Relaxed structures from a DFT study of SiMe2(NMe2)2 adsorbed on bare NiAl(110)

They can include metastable forms and reference structures, such as a clean host or a free molecule. Learned potentials proposed many of the starting structures, and made any amorphous part.

A slab (Al32C6H18N2Ni32Si), relaxed in r2SCAN+rVV10 with the first 32 atoms held:
91
Lattice="11.4299 0 0 -5.7149 8.0822 0 0 0 27" pbc="T T F"
Al 1.429 0 5
Al 4.286 0 5
Al 7.144 0 5
Al 10.001 0 5
Ni 0 2.021 5
Ni 2.857 2.021 5
Ni 5.715 2.021 5
Ni 8.572 2.021 5
Al -1.429 4.041 5
Al 1.429 4.041 5
Al 4.286 4.041 5
Al 7.144 4.041 5
Ni -2.857 6.062 5
Ni 0 6.062 5
Ni 2.857 6.062 5
Ni 5.715 6.062 5
Ni 0 0 7.021
Ni 2.857 0 7.021
Ni 5.715 0 7.021
Ni 8.572 0 7.021
Al -1.429 2.021 7.021
Al 1.429 2.021 7.021
Al 4.286 2.021 7.021
Al 7.144 2.021 7.021
Ni -2.857 4.041 7.021
Ni 0 4.041 7.021
Ni 2.857 4.041 7.021
Ni 5.715 4.041 7.021
Al -4.286 6.062 7.021
Al -1.429 6.062 7.021
Al 1.429 6.062 7.021
Al 4.286 6.062 7.021
Al 7.146 0 9.035
Al 9.996 -0.001 9.037
Ni 0 2.018 8.999
Ni 2.859 2.019 9.007
Ni 5.715 2.018 9.004
Ni 8.57 2.024 9.002
Al -1.426 4.045 9.035
Al 1.435 4.041 9.037
Al 4.281 4.041 9.036
Al 7.139 4.045 9.035
Ni -2.857 6.062 8.998
Ni 0.037 6.059 9.04
Ni 5.677 6.061 9.04
Al -4.287 8.077 9.032
Al -1.426 8.077 9.032
Ni 2.857 6.062 9.074
Ni 2.858 0.005 10.943
Ni -2.859 4.043 10.939
Ni 0.019 4.045 10.931
Ni 2.86 4.048 10.943
Ni 5.696 4.047 10.933
Ni 0.008 8.075 10.932
Ni 2.852 8.077 10.93
Ni 5.709 8.078 10.93
Al -1.433 2.025 11.105
Al 1.425 2.018 11.105
Al 4.293 2.017 11.109
Al 7.145 2.025 11.115
Al -4.277 6.064 11.08
Al -1.438 6.064 11.08
Al 1.434 6.062 11.406
Al 4.28 6.065 11.404
H 2.878 3.211 13.562
H 0.101 7.775 13.58
H 5.529 7.876 13.564
H 0.348 4.214 13.658
H 5.449 4.318 13.684
N 1.358 6.088 13.714
N 4.345 6.139 13.708
H 9.542 0.118 13.831
H -0.699 5.625 13.787
H 6.42 5.784 13.805
H 7.496 0.085 13.899
C 0.244 5.193 14.126
C 5.498 5.307 14.141
C 0.988 7.461 14.139
C 4.644 7.537 14.11
Si 2.863 5.505 14.506
C 2.896 3.655 14.56
H 2.036 3.281 15.118
H 3.797 3.308 15.07
H 0.197 5.091 15.219
H 5.541 5.22 15.235
H 0.767 7.492 15.211
H 4.837 7.603 15.187
C 2.853 6.129 16.271
H 2.826 7.214 16.364
H 1.985 5.727 16.8
H 3.74 5.77 16.8

A slab (Al32C6H18N2Ni32Si), relaxed in r2SCAN+rVV10 with the first 32 atoms held:
91
Lattice="11.4299 0 0 -5.7149 8.0822 0 0 0 27" pbc="T T F"
Al 1.429 0 5
Al 4.286 0 5
Al 7.144 0 5
Al 10.001 0 5
Ni 0 2.021 5
Ni 2.857 2.021 5
Ni 5.715 2.021 5
Ni 8.572 2.021 5
Al -1.429 4.041 5
Al 1.429 4.041 5
Al 4.286 4.041 5
Al 7.144 4.041 5
Ni -2.857 6.062 5
Ni 0 6.062 5
Ni 2.857 6.062 5
Ni 5.715 6.062 5
Ni 0 0 7.021
Ni 2.857 0 7.021
Ni 5.715 0 7.021
Ni 8.572 0 7.021
Al -1.429 2.021 7.021
Al 1.429 2.021 7.021
Al 4.286 2.021 7.021
Al 7.144 2.021 7.021
Ni -2.857 4.041 7.021
Ni 0 4.041 7.021
Ni 2.857 4.041 7.021
Ni 5.715 4.041 7.021
Al -4.286 6.062 7.021
Al -1.429 6.062 7.021
Al 1.429 6.062 7.021
Al 4.286 6.062 7.021
Al 10.001 0 9.041
Ni 0 2.02 9.007
Ni 2.856 2.015 9.003
Ni 5.717 2.015 9.007
Ni 8.571 2.018 9.01
Al -1.43 4.043 9.042
Al 1.433 4.045 9.038
Al 4.287 4.035 9.033
Al 7.139 4.043 9.037
Ni -2.862 6.061 9.01
Ni 0.003 6.061 9.009
Ni 2.888 6.059 9.033
Ni 5.685 6.059 9.032
Al -4.295 8.076 9.044
Al -1.428 8.079 9.042
Al 1.437 8.077 9.044
Ni 2.854 0.001 10.946
Ni 5.718 0.001 10.947
Ni 0.006 4.043 10.944
Ni 8.564 4.043 10.944
Ni 2.888 4.056 10.936
Ni 5.688 4.054 10.938
Ni 2.892 8.067 10.959
Ni 5.681 8.068 10.957
Al -1.429 2.031 11.118
Al 1.432 2.025 11.104
Al 4.285 2.016 11.122
Al 7.142 2.022 11.112
Al -4.288 6.065 11.096
Al -1.43 6.061 11.135
Al 1.431 6.068 11.093
Al 4.289 6.065 11.595
H 0.18 0.508 13.546
H 5.377 3.993 13.514
H 2.982 4.131 13.532
H 8.526 0.494 13.572
N 4.281 5.787 13.802
H 2.159 5.639 13.938
H 6.369 5.381 13.959
C 5.415 4.888 14.143
C 3.044 5.036 14.144
C 0.228 0.078 14.551
C 8.58 0.198 14.624
H -4.579 7.556 14.586
Si 4.373 7.246 14.912
H 1.919 7.793 14.864
H 8.653 1.11 15.224
H 5.356 4.586 15.194
H 3.054 4.751 15.202
H 0.339 0.899 15.265
N 4.403 6.72 16.552
H 6.499 6.608 16.663
H 2.316 6.72 16.802
C 5.62 6.393 17.268
C 3.221 6.45 17.344
H 5.654 5.33 17.548
H 3.148 5.388 17.617
H 5.697 6.977 18.195
H 3.238 7.026 18.279

A slab (Al32C6H18N2Ni32Si), relaxed in rev-vdW-DF2 with the first 32 atoms held:
91
Lattice="11.5225 0 0 -5.7612 8.1476 0 0 0 27.2187" pbc="T T F"
Al 1.441 0 5.04
Al 4.321 0 5.04
Al 7.202 0 5.04
Al 10.082 0 5.04
Ni 0 2.037 5.04
Ni 2.88 2.037 5.04
Ni 5.761 2.037 5.04
Ni 8.641 2.037 5.04
Al -1.441 4.074 5.04
Al 1.441 4.074 5.04
Al 4.321 4.074 5.04
Al 7.202 4.074 5.04
Ni -2.88 6.111 5.04
Ni 0 6.111 5.04
Ni 2.88 6.111 5.04
Ni 5.761 6.111 5.04
Ni 0 0 7.078
Ni 2.88 0 7.078
Ni 5.761 0 7.078
Ni 8.641 0 7.078
Al -1.441 2.037 7.078
Al 1.441 2.037 7.078
Al 4.321 2.037 7.078
Al 7.202 2.037 7.078
Ni -2.88 4.074 7.078
Ni 0 4.074 7.078
Ni 2.88 4.074 7.078
Ni 5.761 4.074 7.078
Al -4.321 6.111 7.078
Al -1.441 6.111 7.078
Al 1.441 6.111 7.078
Al 4.321 6.111 7.078
Ni 0.001 2.034 9.071
Ni 2.882 2.038 9.078
Ni 5.761 2.034 9.075
Ni 8.64 2.038 9.073
Al -1.438 4.077 9.112
Al 1.447 4.078 9.112
Al 4.317 4.077 9.111
Al 7.197 4.076 9.112
Ni -2.88 6.111 9.07
Ni 0.031 6.107 9.103
Ni 2.881 6.112 9.133
Ni 5.729 6.11 9.103
Al -4.32 8.143 9.108
Al -1.439 8.144 9.108
Al 1.442 8.144 9.111
Al 4.317 8.144 9.112
Ni 2.881 0.005 11.038
Ni -2.882 4.075 11.035
Ni 0.023 4.078 11.024
Ni 2.884 4.084 11.037
Ni 5.738 4.08 11.026
Ni 0.01 8.139 11.024
Ni 2.877 8.142 11.024
Ni 5.754 8.143 11.022
Al -1.444 2.042 11.208
Al 1.437 2.034 11.207
Al 4.328 2.033 11.21
Al 7.202 2.042 11.216
Al -4.316 6.113 11.18
Al -1.445 6.113 11.181
Al 1.451 6.113 11.509
Al 4.311 6.115 11.508
H 2.921 3.263 13.643
H 0.13 7.856 13.698
H 5.578 7.93 13.684
H 0.345 4.279 13.788
H 5.484 4.356 13.806
N 4.382 6.19 13.846
H 9.624 0.114 13.942
H -0.695 5.712 13.893
H 6.469 5.83 13.904
N 1.378 6.152 13.852
H 7.59 0.09 13.998
C 4.683 7.595 14.235
C 0.246 5.269 14.254
C 5.543 5.355 14.262
C 1.025 7.538 14.26
Si 2.889 5.547 14.643
C 2.917 3.687 14.66
H 2.036 3.298 15.192
H 3.812 3.325 15.188
H 0.811 7.594 15.342
H 4.874 7.678 15.319
H 0.176 5.17 15.354
H 5.61 5.269 15.364
C 2.885 6.149 16.426
H 2.869 7.241 16.534
H 2.007 5.745 16.955
H 3.776 5.772 16.952

A slab (Al32C6H18N2Ni32Si), relaxed in vdW-DF2 with the first 32 atoms held:
91
Lattice="11.7522 0 0 -5.8761 8.3101 0 0 0 27.7614" pbc="T T F"
Al 1.469 0 5.141
Al 4.407 0 5.141
Al 7.346 0 5.141
Al 10.283 0 5.141
Ni 0 2.078 5.141
Ni 2.938 2.078 5.141
Ni 5.876 2.078 5.141
Ni 8.814 2.078 5.141
Al -1.469 4.155 5.141
Al 1.469 4.155 5.141
Al 4.407 4.155 5.141
Al 7.346 4.155 5.141
Ni -2.938 6.233 5.141
Ni 0 6.233 5.141
Ni 2.938 6.233 5.141
Ni 5.876 6.233 5.141
Ni 0 0 7.219
Ni 2.938 0 7.219
Ni 5.876 0 7.219
Ni 8.814 0 7.219
Al -1.469 2.078 7.219
Al 1.469 2.078 7.219
Al 4.407 2.078 7.219
Al 7.346 2.078 7.219
Ni -2.938 4.155 7.219
Ni 0 4.155 7.219
Ni 2.938 4.155 7.219
Ni 5.876 4.155 7.219
Al -4.407 6.233 7.219
Al -1.469 6.233 7.219
Al 1.469 6.233 7.219
Al 4.407 6.233 7.219
Ni 0 2.076 9.248
Ni 2.937 2.076 9.25
Ni 5.875 2.076 9.249
Ni 8.815 2.079 9.249
Ni -2.938 6.233 9.247
Al -1.467 4.156 9.31
Al 1.471 4.158 9.308
Al 4.404 4.157 9.308
Al 7.343 4.156 9.309
Ni 0.013 6.231 9.257
Ni 2.938 6.233 9.271
Ni 5.863 6.232 9.258
Al -4.409 8.308 9.31
Al -1.468 8.309 9.308
Al 1.47 8.308 9.308
Al 4.406 8.307 9.308
Ni 2.938 0.001 11.28
Ni 8.816 0.003 11.268
Ni -2.938 4.157 11.279
Ni 0.016 4.159 11.275
Ni 2.936 4.154 11.273
Ni 5.86 4.159 11.273
Ni 0.008 8.307 11.273
Ni 5.864 8.304 11.277
Al -4.407 6.233 11.437
Al -1.469 6.234 11.437
Al -1.469 2.083 11.462
Al 1.465 2.072 11.457
Al 4.409 2.074 11.459
Al 7.345 2.083 11.458
Al 1.481 6.237 11.592
Al 4.392 6.233 11.596
H 2.841 3.481 14.242
H 5.668 7.96 14.321
H 0.335 8.139 14.281
H 6.467 5.798 14.384
H -0.628 6.058 14.397
H 5.415 4.392 14.505
H 7.906 0.121 14.634
H 0.306 4.574 14.552
H 9.884 0.062 14.718
N 4.422 6.278 14.664
N 1.451 6.376 14.656
C 5.597 5.389 14.903
C 0.209 5.593 14.924
C 1.172 7.817 14.906
C 4.819 7.685 14.953
C 2.848 3.812 15.283
Si 2.913 5.689 15.425
H 1.951 3.42 15.769
H 3.709 3.357 15.778
H 5.856 5.311 15.971
H -0.049 5.564 15.994
H 5.112 7.827 16.004
H 0.911 8.014 15.958
C 2.925 6.173 17.263
H 2.958 7.255 17.414
H 3.794 5.743 17.772
H 2.031 5.797 17.769
